Relaxed surfaces of CoGaGe (Pnma)

Miller indices refer to the conventional cell with roughly a = 7.9 Å, b = 4.1 Å, c = 5.6 Å. A slab's termination, or an adsorbate's site, needn't be the most stable one. Unless it was free, the lattice is the bulk crystal's, which may come from another functional.

A (101) slab (12 Co, 12 Ga and 12 Ge atoms), relaxed in r2SCAN:
36
Lattice="3.9811 0 0 0 9.5639 0 0 0 26.6991" pbc="T T F"
Ga 0.995 6.924 6.997
Ge 0.995 2.057 7.112
Ga 2.986 9.541 8.126
Co 2.986 7.129 8.164
Co 2.986 2.431 8.263
Ge 2.986 4.805 8.297
Co 0.995 0.997 9.343
Co 0.995 5.814 9.434
Ge 0.995 8.174 9.371
Ga 0.995 3.412 9.478
Ge 2.986 1.649 10.537
Ga 2.986 6.6 10.607
Ga 0.995 0.075 11.551
Ge 0.995 5.055 11.626
Ga 2.986 3.27 12.64
Co 2.986 0.872 12.823
Co 2.986 5.7 12.883
Ge 2.986 8.062 12.853
Ge 0.995 1.842 13.846
Co 0.995 4.204 13.816
Co 0.995 9.032 13.876
Ga 0.995 6.633 14.059
Ga 2.986 0.265 15.148
Ge 2.986 4.849 15.073
Ga 0.995 3.303 16.092
Ge 0.995 8.255 16.162
Ga 2.986 6.492 17.221
Ge 2.986 1.729 17.328
Co 2.986 4.089 17.265
Co 2.986 8.907 17.356
Ge 0.995 5.099 18.402
Co 0.995 7.473 18.436
Co 0.995 2.775 18.535
Ga 0.995 0.362 18.573
Ge 2.986 7.847 19.587
Ga 2.986 2.98 19.703

A (010) slab (12 Co, 12 Ga and 12 Ge atoms), relaxed in r2SCAN:
36
Lattice="5.5705 0 0 0 7.7741 0 0 0 23.9727" pbc="T T F"
Ga 4.218 2.878 6.848
Ga 4.138 6.765 6.848
Ge 1.457 2.814 6.937
Ge 1.329 6.701 6.937
Co 0.082 0.926 7.073
Co 2.703 4.813 7.073
Ge 4.243 1.115 8.947
Ge 4.113 5.002 8.947
Ga 1.568 0.958 8.961
Co 2.813 3.003 9.047
Ga 1.217 4.845 8.961
Co 5.543 6.89 9.047
Co 0.042 0.893 10.993
Ge 1.45 2.783 10.993
Ga 4.319 2.923 10.976
Co 2.744 4.78 10.993
Ge 1.336 6.67 10.993
Ga 4.037 6.81 10.976
Ga 1.534 0.965 12.997
Ge 4.235 1.104 12.98
Co 2.827 2.994 12.979
Ga 1.252 4.852 12.997
Ge 4.121 4.991 12.98
Co 5.529 6.881 12.979
Co 0.028 0.884 14.925
Co 2.758 4.771 14.925
Ge 1.458 2.772 15.026
Ga 4.353 2.93 15.012
Ge 1.327 6.659 15.026
Ga 4.003 6.817 15.012
Co 2.868 2.961 16.899
Co 5.488 6.848 16.899
Ge 4.242 1.073 17.035
Ge 4.114 4.96 17.035
Ga 1.433 1.009 17.125
Ga 1.352 4.896 17.125

A (201) slab (16 Co, 16 Ga and 16 Ge atoms), relaxed in r2SCAN with the first 22 atoms held:
48
Lattice="3.9811 0 0 0 13.5853 0 0 0 28.508" pbc="T T F"
Ge 0.995 6.426 11.763
Ge 0.995 13.258 11.79
Ge 2.986 9.703 11.935
Ge 2.986 2.949 11.962
Co 0.995 4.2 12.605
Co 2.986 0.708 12.742
Ga 0.995 8.531 13.385
Ga 2.986 11.952 13.35
Ga 2.986 5.413 13.528
Ga 0.995 1.992 13.563
Co 0.995 13.236 14.171
Co 2.986 9.744 14.308
Ge 0.995 4.241 14.978
Ge 0.995 10.995 14.951
Ge 2.986 0.686 15.123
Ge 2.986 7.518 15.15
Co 0.995 8.768 15.793
Co 2.986 5.276 15.93
Ga 2.986 2.935 16.538
Ga 0.995 13.099 16.573
Ga 2.986 9.982 16.715
Ga 0.995 6.561 16.75
Ga 0.995 0.129 6.849
Co 2.986 0.475 7.998
Ge 0.995 8.904 8.546
Ge 0.995 1.922 8.631
Ge 2.986 11.914 8.762
Co 2.986 9.64 9.516
Co 0.995 13.177 9.534
Ga 0.995 4.101 10.056
Ga 2.986 7.3 10.157
Ga 2.986 0.804 10.323
Ga 0.995 10.964 10.306
Co 0.995 8.683 11.028
Co 2.986 5.137 11.136
Co 2.986 0.69 17.427
Co 0.995 4.243 17.379
Ge 0.995 2.045 18.158
Ge 0.995 8.885 18.165
Ge 2.986 5.211 18.367
Ge 2.986 12.132 18.352
Co 2.986 9.934 19.035
Co 0.995 13.508 19.072
Ga 2.986 7.403 19.694
Ga 0.995 11.237 19.933
Ga 2.986 0.566 20.09
Co 0.995 8.942 20.441
Ge 2.986 9.15 21.504

A (212) slab (24 Co, 24 Ga and 24 Ge atoms), relaxed in r2SCAN:
72
Lattice="9.5639 0 0 3.2446 9.1597 0 0 0 24.1009" pbc="T T F"
Ga 5.826 2.936 6.827
Ga 10.256 5.228 6.814
Ga 3.098 7.467 6.92
Ge 7.914 7.665 6.918
Ga 3.229 0.679 7.005
Ge 1.278 2.782 7.026
Ge 4.851 5.281 7.064
Co 5.646 0.642 7.228
Ge 7.968 0.559 7.188
Co 10.254 7.504 7.203
Co 5.541 7.557 7.166
Co 0.78 0.54 7.268
Ga 3.215 4.212 8.797
Ge 4.623 1.869 9.019
Ga 6.401 6.379 8.971
Ga 9.396 1.738 9.146
Co 2.27 1.863 9.075
Co 5.672 4.046 9.125
Co 10.35 4.034 9.126
Ge 10.889 6.4 9.104
Ge 4.905 8.666 9.139
Co 7.006 1.811 9.18
Ge 8.006 4.005 9.178
Ga 9.408 8.638 9.218
Co 2.285 5.311 10.938
Ge 4.648 5.28 10.918
Ga 3.196 0.736 10.973
Ga 3.216 7.6 10.964
Ge 7.738 0.713 11.061
Ge 1.651 2.969 11.079
Co 7.047 5.292 11.051
Co 5.603 7.524 11.097
Ga 6.188 2.943 11.211
Ga 9.425 5.176 11.151
Ge 7.983 7.508 11.158
Co 10.34 7.513 11.167
Ga 9.533 1.951 12.95
Ga 3.206 4.184 12.889
Ge 4.655 8.779 12.943
Co 11.862 8.773 12.934
Co 2.347 1.835 13.049
Ge 7.743 4.158 13.022
Ge 11.22 6.414 13.04
Co 7.036 8.763 13.004
Ga 6.198 6.391 13.128
Ga 9.423 8.687 13.136
Ge 4.746 1.848 13.183
Co 7.109 1.817 13.163
Ge 1.388 3.122 14.922
Co 2.388 5.316 14.921
Ga 3.23 7.649 14.883
Ge 8.069 0.727 14.997
Co 3.722 3.081 14.975
Co 8.608 3.093 14.975
Co 7.124 5.264 15.026
Ga 9.562 5.389 14.955
Ge 7.734 7.621 14.962
Ga 2.993 0.748 15.129
Ge 4.771 5.258 15.082
Ga 6.179 2.915 15.304
Co 8.614 6.588 16.833
Co 3.748 6.485 16.873
Ge 10.99 6.568 16.913
Co 7.098 8.73 16.934
Co 11.949 8.783 16.898
Ge 4.543 1.846 17.037
Ge 8.116 4.345 17.075
Ga 6.165 6.448 17.096
Ge 4.724 8.622 17.183
Ga 9.54 8.82 17.18
Ga 8.702 1.9 17.287
Ga 3.568 4.191 17.274
